Relaxed structures from a DFT study of one impact of a neutral 25 eV He atom on bare Si(100), with buckled dimers (p(2×2)); incident along the normal, on a line that passes 1.79 Å from Si at the top and 0.84 Å from Si 1.4 Å below the top

They can include metastable forms, forms that only their symmetry keeps from distorting, and reference structures, such as a clean host or a free molecule. Many lattices were held, and may come from another functional. Learned potentials proposed many of the starting structures, and made any amorphous part.

A slab after an impact (32 H, 1 He and 144 Si atoms), relaxed in r2SCAN with the first 64 atoms held:
177
Lattice="10.8715 10.8715 0 -10.8715 10.8715 0 0 0 25.9" pbc="T T F"
H -1.903 3.509 2
H 3.515 3.532 2.007
H -0.791 4.62 2
H 4.622 4.638 2.007
H -4.622 6.233 2.007
H 0.791 6.251 2
H -3.515 7.339 2.007
H 1.903 7.362 2
H -7.338 8.945 2
H 3.533 8.945 2
H -1.92 8.968 2.007
H 8.951 8.968 2.007
H -6.227 10.056 2
H -0.814 10.074 2.007
H 4.644 10.056 2
H 10.057 10.074 2.007
H -10.057 11.669 2.007
H -4.644 11.687 2
H 0.814 11.669 2.007
H 6.227 11.687 2
H -8.951 12.775 2.007
H -3.533 12.798 2
H 1.92 12.775 2.007
H 7.338 12.798 2
H -1.903 14.381 2
H 3.515 14.404 2.007
H -0.791 15.492 2
H 4.621 15.51 2.007
H -4.622 17.105 2.007
H 0.791 17.123 2
H -3.515 18.211 2.007
H 1.903 18.234 2
Si 0 0 2.928
Si -2.718 2.718 2.928
Si 2.718 2.718 2.928
Si -5.436 5.436 2.928
Si 0 5.436 2.928
Si 5.436 5.436 2.928
Si -8.154 8.154 2.928
Si -2.718 8.154 2.928
Si 2.718 8.154 2.928
Si 8.154 8.154 2.928
Si -5.436 10.872 2.928
Si 0 10.872 2.928
Si 5.436 10.872 2.928
Si -2.718 13.589 2.928
Si 2.718 13.589 2.928
Si 0 16.307 2.928
Si -1.359 1.359 4.287
Si -4.077 4.077 4.287
Si 1.359 4.077 4.287
Si -6.795 6.795 4.287
Si -1.359 6.795 4.287
Si 4.077 6.795 4.287
Si -9.513 9.513 4.287
Si -4.077 9.513 4.287
Si 1.359 9.513 4.287
Si 6.795 9.513 4.287
Si -6.795 12.231 4.287
Si -1.359 12.231 4.287
Si 4.077 12.231 4.287
Si -4.077 14.948 4.287
Si 1.359 14.948 4.287
Si -1.359 17.666 4.287
Si -2.722 5.44 5.62
Si 0 8.154 5.621
Si -8.154 10.871 5.621
Si 2.714 10.875 5.622
Si -5.431 13.585 5.621
Si 5.435 13.59 5.623
Si -2.718 16.307 5.622
Si 0.005 19.021 5.624
Si -0.002 2.718 5.658
Si 2.72 5.434 5.659
Si -5.439 8.154 5.658
Si 5.435 8.155 5.658
Si -2.715 10.87 5.659
Si 8.156 10.869 5.66
Si -0.001 13.592 5.659
Si 2.719 16.305 5.66
Si -1.381 4.103 6.988
Si -4.06 6.774 6.994
Si 1.335 6.814 6.991
Si -6.819 9.532 6.994
Si -1.336 9.493 6.996
Si 4.052 9.532 6.991
Si -9.49 12.21 6.99
Si 1.378 12.213 6.996
Si -4.092 12.252 6.996
Si 6.779 12.253 6.992
Si -6.769 14.924 6.989
Si 4.097 14.927 6.999
Si -1.378 14.973 6.998
Si -4.058 17.645 6.996
Si 1.339 17.683 6.999
Si -1.332 20.364 6.996
Si -2.74 2.748 8.343
Si -0.055 5.488 8.345
Si -2.699 8.133 8.343
Si 2.687 8.18 8.343
Si -5.484 10.918 8.341
Si 5.369 10.938 8.34
Si -8.127 13.565 8.337
Si -5.384 16.252 8.349
Si -2.688 18.999 8.345
Si -5.384 5.383 8.352
Si -10.815 10.822 8.351
Si 0.055 10.821 8.35
Si -2.735 13.615 8.351
Si 2.737 13.57 8.352
Si -0.053 16.362 8.356
Si 2.694 19.045 8.351
Si 6.769 9.536 9.545
Si -1.308 1.38 9.576
Si 1.344 4.093 9.567
Si 4.058 6.746 9.573
Si -6.775 6.775 9.588
Si -4.097 9.528 9.585
Si -1.337 12.214 9.589
Si 1.337 14.966 9.591
Si -1.381 6.818 9.811
Si 1.385 9.498 9.822
Si -6.806 12.247 9.801
Si 4.052 12.254 9.83
Si -4.049 14.936 9.823
Si 6.813 14.926 9.82
Si -1.379 17.688 9.83
Si 1.377 20.363 9.824
Si 0.019 2.743 10.91
Si 2.697 5.418 10.905
Si 5.378 8.105 10.887
Si -5.433 8.151 10.913
Si -2.716 10.869 10.902
Si 8.203 10.926 10.888
Si 0.002 13.588 10.919
Si 2.719 16.305 10.909
Si -2.715 5.437 11.213
Si 0 8.153 11.212
Si -8.138 10.87 11.207
Si 2.726 10.863 11.237
Si -5.432 13.582 11.202
Si 5.446 13.581 11.231
Si -2.715 16.317 11.242
Si -0.005 19.029 11.237
He 6.946 9.372 11.86
Si 1.224 1.368 12.428
Si -1.2 4.076 12.441
Si 4.068 4.215 12.426
Si 1.364 6.637 12.435
Si -1.366 9.667 12.439
Si -4.063 12.075 12.438
Si 4.071 15.1 12.447
Si 1.372 17.51 12.447
Si -4.233 6.792 12.452
Si 6.636 6.814 12.47
Si -6.627 9.513 12.453
Si 4.248 9.51 12.494
Si 9.493 9.673 12.471
Si 6.799 12.067 12.492
Si 1.201 12.227 12.458
Si -1.194 14.949 12.458
Si -2.016 2.016 13.141
Si 3.421 7.454 13.141
Si 2.02 3.417 13.168
Si -7.443 7.457 13.178
Si -3.421 8.851 13.174
Si -2.009 12.891 13.177
Si 2.016 14.283 13.184
Si 7.519 8.789 13.502
Si -0.442 0.478 13.843
Si 4.959 5.879 13.843
Si 0.46 4.98 13.884
Si -4.97 10.423 13.885
Si -0.462 11.318 13.885
Si 0.467 15.856 13.888
Si 4.979 16.757 13.885
Si 5.816 10.501 14.055
